Relaxed structures: Pna21 MgSiN2(120) on P42/mnm SnO2(100)

1 cell of MgSiN2(120) on 4 of SnO2(100), with [001] along [010]; the film is strained by +3.9% and −4.5% in the plane and +0.3% along its normal. The learned potential PET-MAD placed the film on the substrate, for up to three pairs of terminations. DFT then relaxed up to 6 Å on each side of the interface, with the rest of the substrate held and the rest of the film rigid, and the same atoms of each slab alone.

The interface (28 Mg, 56 N, 64 O, 28 Si and 32 Sn atoms), relaxed in r2SCAN+rVV10:
208
Lattice="0 4.7519 0 -12.8193 0 0 0 0 51.2" pbc="T T F"
O -9.615 1.725 6.806
O -6.411 1.725 6.806
O -3.206 1.725 6.806
O -0.001 1.725 6.806
Sn -11.218 2.321 7.841
Sn -8.013 2.321 7.841
Sn -4.808 2.321 7.841
Sn -1.603 2.321 7.841
O -9.614 3.425 8.7
O -6.41 3.425 8.7
O -3.205 3.425 8.7
O 0 3.425 8.7
O -11.218 0.973 9.358
O -8.013 0.973 9.358
O -4.809 0.973 9.358
O -1.604 0.973 9.358
Sn -9.616 0.005 10.242
Sn -6.411 0.005 10.242
Sn -3.206 0.005 10.242
Sn -0.001 0.005 10.242
O -11.218 3.822 11.15
O -8.013 3.822 11.15
O -4.809 3.822 11.15
O -1.604 3.822 11.15
O -9.614 1.451 11.702
O -6.41 1.451 11.702
O -3.205 1.451 11.702
O 0 1.451 11.702
Sn -11.217 2.376 12.614
Sn -8.012 2.376 12.614
Sn -4.807 2.376 12.614
Sn -1.602 2.376 12.614
O -9.614 3.3 13.538
O -6.41 3.3 13.538
O -3.205 3.3 13.538
O 0 3.3 13.538
O -11.217 0.923 14.067
O -8.012 0.923 14.067
O -4.807 0.923 14.067
O -1.602 0.923 14.067
Sn -9.614 0 14.991
Sn -6.41 0 14.991
Sn -3.205 0 14.991
Sn 0 0 14.991
O -11.217 3.828 15.914
O -8.012 3.828 15.914
O -4.807 3.828 15.914
O -1.602 3.828 15.914
O -9.614 1.452 16.443
O -6.41 1.452 16.443
O -3.205 1.452 16.443
O 0 1.452 16.443
Sn -11.217 2.376 17.366
Sn -8.012 2.376 17.366
Sn -4.807 2.376 17.366
Sn -1.602 2.376 17.366
O -9.614 3.3 18.29
O -6.41 3.3 18.29
O -3.205 3.3 18.29
O 0 3.3 18.29
O -11.217 0.923 18.819
O -8.012 0.923 18.819
O -4.807 0.923 18.819
O -1.602 0.923 18.819
Sn -9.614 0 19.742
Sn -6.41 0 19.742
Sn -3.205 0 19.742
Sn 0 0 19.742
O -11.215 3.788 20.576
O -7.999 3.788 20.611
O -1.629 3.81 20.622
O -4.803 3.808 20.663
O -9.609 1.4 21.243
O -0.004 1.415 21.213
O -6.402 1.401 21.282
O -3.213 1.43 21.253
Sn -11.216 2.412 22.079
Sn -8.023 2.391 22.129
Sn -1.605 2.399 22.097
Sn -4.815 2.384 22.168
O -9.62 3.437 22.846
O -0.012 3.442 22.788
O -6.441 3.372 22.987
O -3.225 3.32 23.07
O -1.519 1.012 23.638
O -11.242 1.071 23.646
O -8.013 0.947 23.692
O -4.693 0.886 23.702
Sn -12.787 4.684 24.411
Sn -9.694 0.008 24.466
Sn -6.377 0.024 24.535
Sn -3.022 0.006 24.547
O -11.287 3.544 25
O -1.473 3.452 25.111
O -8.453 3.399 25.246
O -5.301 3.271 25.343
N -6.082 0.875 26.394
N -9.467 1.005 26.48
N -2.629 0.63 26.568
Mg -12.218 2.746 26.574
Si -5.902 2.545 26.723
Si -8.983 2.685 26.653
Mg -2.64 2.699 26.683
N -12.383 0.662 26.785
Si -1.137 0.224 27.544
Si -10.728 0.287 27.512
Mg -4.447 0.278 27.536
N -7.462 2.943 27.492
N -10.348 3.354 27.493
Mg -7.647 0.331 27.579
N -4.532 2.934 27.733
N -1.041 3.282 27.832
N -1.324 0.902 29.123
N -10.622 0.68 29.243
Si -4.494 2.568 29.422
Si -1.319 2.612 29.385
Mg -10.871 2.757 29.407
N -4.728 0.862 29.512
Mg -7.624 2.698 29.502
N -7.656 0.601 29.694
N -2.903 2.977 30.102
Mg -2.917 0.324 30.331
Mg -12.524 0.358 30.277
N -5.822 3.253 30.293
Si -9.258 0.236 30.352
Si -6.051 0.207 30.39
N -12.751 3.005 30.417
N -9.289 3.279 30.58
N -9.501 0.893 31.935
N -5.984 0.622 32.091
Si -12.701 2.606 32.133
Si -9.511 2.603 32.147
N -0.092 0.9 32.249
Mg -6.236 2.709 32.204
Mg -3.006 2.708 32.176
N -3.003 0.615 32.435
N -11.106 2.995 32.836
N -1.208 3.273 33.015
Si -4.601 0.226 33.124
Si -1.411 0.229 33.135
Mg -11.11 0.335 33.094
Mg -7.874 0.335 33.062
N -8.121 3.006 33.176
N -4.62 3.268 33.335
N -4.84 0.893 34.691
N -1.323 0.622 34.847
Si -8.04 2.606 34.889
Si -4.85 2.603 34.904
Mg -11.165 2.708 34.932
N -8.251 0.9 35.006
Mg -1.575 2.709 34.961
N -11.162 0.615 35.192
N -6.445 2.995 35.593
Mg -3.213 0.335 35.818
N -9.367 3.273 35.772
Si -12.759 0.226 35.881
Si -9.569 0.229 35.891
Mg -6.45 0.335 35.851
N -3.46 3.006 35.932
N -12.778 3.268 36.091
N -0.18 0.893 37.448
N -9.481 0.622 37.604
Si -3.38 2.606 37.646
Si -0.189 2.603 37.66
Mg -9.734 2.709 37.717
Mg -6.504 2.708 37.689
N -3.59 0.9 37.762
N -6.501 0.615 37.949
N -1.784 2.995 38.349
N -4.706 3.273 38.529
Si -8.099 0.226 38.637
Si -4.909 0.229 38.648
Mg -11.372 0.335 38.575
Mg -1.789 0.335 38.608
N -11.618 3.006 38.689
N -8.118 3.268 38.848
N -8.325 0.893 40.206
N -4.818 0.635 40.352
Si -11.548 2.612 40.411
Si -8.348 2.606 40.419
N -11.757 0.901 40.504
Mg -5.056 2.707 40.47
Mg -1.834 2.713 40.468
N -1.831 0.621 40.706
N -9.942 2.98 41.113
Mg -9.969 0.322 41.243
Mg -6.662 0.338 41.268
N -0.032 3.273 41.314
Si -3.432 0.206 41.388
Si -0.258 0.222 41.384
N -6.961 2.999 41.438
N -3.466 3.259 41.549
N -3.647 0.888 42.951
N -0.103 0.663 43.113
Si -6.786 2.634 43.165
Si -3.606 2.625 43.178
N -7.032 0.91 43.288
Mg -9.983 2.639 43.314
N -9.955 0.621 43.377
Mg -0.418 2.697 43.392
Si -11.525 0.005 43.831
Si -8.393 0.089 43.75
N -5.243 2.995 43.791
Mg -5.222 0.273 44.025
N -8.162 3.253 44.014
Mg -2.015 0.301 44.056
N -2.271 3.006 44.147
N -11.554 3.248 44.387

The strained slab of Pna21 MgSiN2(120) alone (28 Mg, 56 N and 28 Si atoms), relaxed in r2SCAN+rVV10:
112
Lattice="0 4.7519 0 -12.8193 0 0 0 0 32" pbc="T T F"
N -6.067 0.87 7.003
N -2.533 0.636 7.233
Mg -2.786 2.685 7.306
N -9.461 0.876 7.366
Mg -12.408 2.649 7.357
N -12.381 0.627 7.589
Si -6.092 2.381 7.559
Si -9.234 2.465 7.638
Mg -4.381 0.321 7.985
N -7.668 3.001 8.008
Mg -7.643 0.266 8.068
N -10.598 3.285 8.098
Si -1.196 0.248 8.2
Si -10.838 0.258 8.215
N -4.686 3.036 8.271
N -1.163 3.265 8.433
N -1.341 0.881 9.832
N -10.669 0.624 9.945
Si -4.545 2.597 9.999
Si -1.376 2.582 9.997
N -4.773 0.896 10.067
Mg -10.964 2.712 10.112
Mg -7.666 2.697 10.139
N -7.688 0.606 10.271
N -2.973 2.994 10.684
Mg -12.57 0.331 10.914
Mg -2.973 0.334 10.916
N -5.873 3.272 10.875
Si -9.283 0.231 10.967
Si -6.079 0.234 10.971
N -12.807 3.012 11.035
N -9.308 3.267 11.182
N -9.518 0.893 12.542
N -6.001 0.622 12.698
Si -12.718 2.606 12.74
Si -9.528 2.603 12.754
Mg -6.253 2.709 12.811
Mg -3.023 2.707 12.783
N -0.11 0.9 12.856
N -3.02 0.615 13.043
N -11.123 2.995 13.443
N -1.226 3.273 13.623
Si -4.618 0.226 13.732
Si -1.428 0.229 13.742
Mg -11.127 0.335 13.702
Mg -7.891 0.335 13.669
N -8.138 3.006 13.783
N -4.637 3.268 13.942
N -4.858 0.893 15.299
N -1.34 0.622 15.455
Si -8.057 2.606 15.497
Si -4.867 2.603 15.511
Mg -11.182 2.707 15.54
N -8.268 0.9 15.613
Mg -1.593 2.709 15.568
N -11.179 0.615 15.799
N -6.462 2.995 16.2
Mg -3.23 0.335 16.426
N -9.384 3.273 16.379
Si -12.777 0.226 16.488
Si -9.586 0.229 16.499
Mg -6.467 0.335 16.458
N -3.477 3.006 16.54
N -12.796 3.268 16.699
N -0.197 0.893 18.055
N -9.498 0.622 18.211
Si -3.397 2.606 18.253
Si -0.206 2.603 18.267
Mg -9.751 2.709 18.325
Mg -6.521 2.707 18.297
N -3.607 0.9 18.37
N -6.518 0.615 18.556
N -1.801 2.995 18.957
N -4.723 3.273 19.136
Si -8.116 0.226 19.245
Mg -11.389 0.335 19.183
Mg -1.806 0.335 19.215
Si -4.926 0.229 19.255
N -11.636 3.006 19.297
N -8.135 3.268 19.456
N -8.343 0.893 20.814
N -4.835 0.635 20.959
Si -11.566 2.612 21.018
Si -8.365 2.606 21.027
N -11.774 0.901 21.111
Mg -5.073 2.707 21.078
Mg -1.851 2.712 21.075
N -1.848 0.621 21.314
N -9.959 2.98 21.72
Mg -9.986 0.322 21.85
Mg -6.68 0.337 21.875
N -0.049 3.273 21.922
Si -3.449 0.206 21.995
Si -0.275 0.221 21.991
N -6.978 2.999 22.046
N -3.483 3.259 22.156
N -3.664 0.888 23.558
N -0.12 0.662 23.721
Si -6.803 2.634 23.773
Si -3.624 2.625 23.785
N -7.05 0.91 23.896
Mg -10 2.639 23.922
N -9.972 0.62 23.984
Mg -0.435 2.697 24
Si -11.542 0.005 24.438
Si -8.41 0.089 24.358
N -5.26 2.995 24.398
Mg -5.239 0.273 24.632
N -8.18 3.253 24.621
Mg -2.032 0.301 24.663
N -2.288 3.005 24.754
N -11.571 3.248 24.995
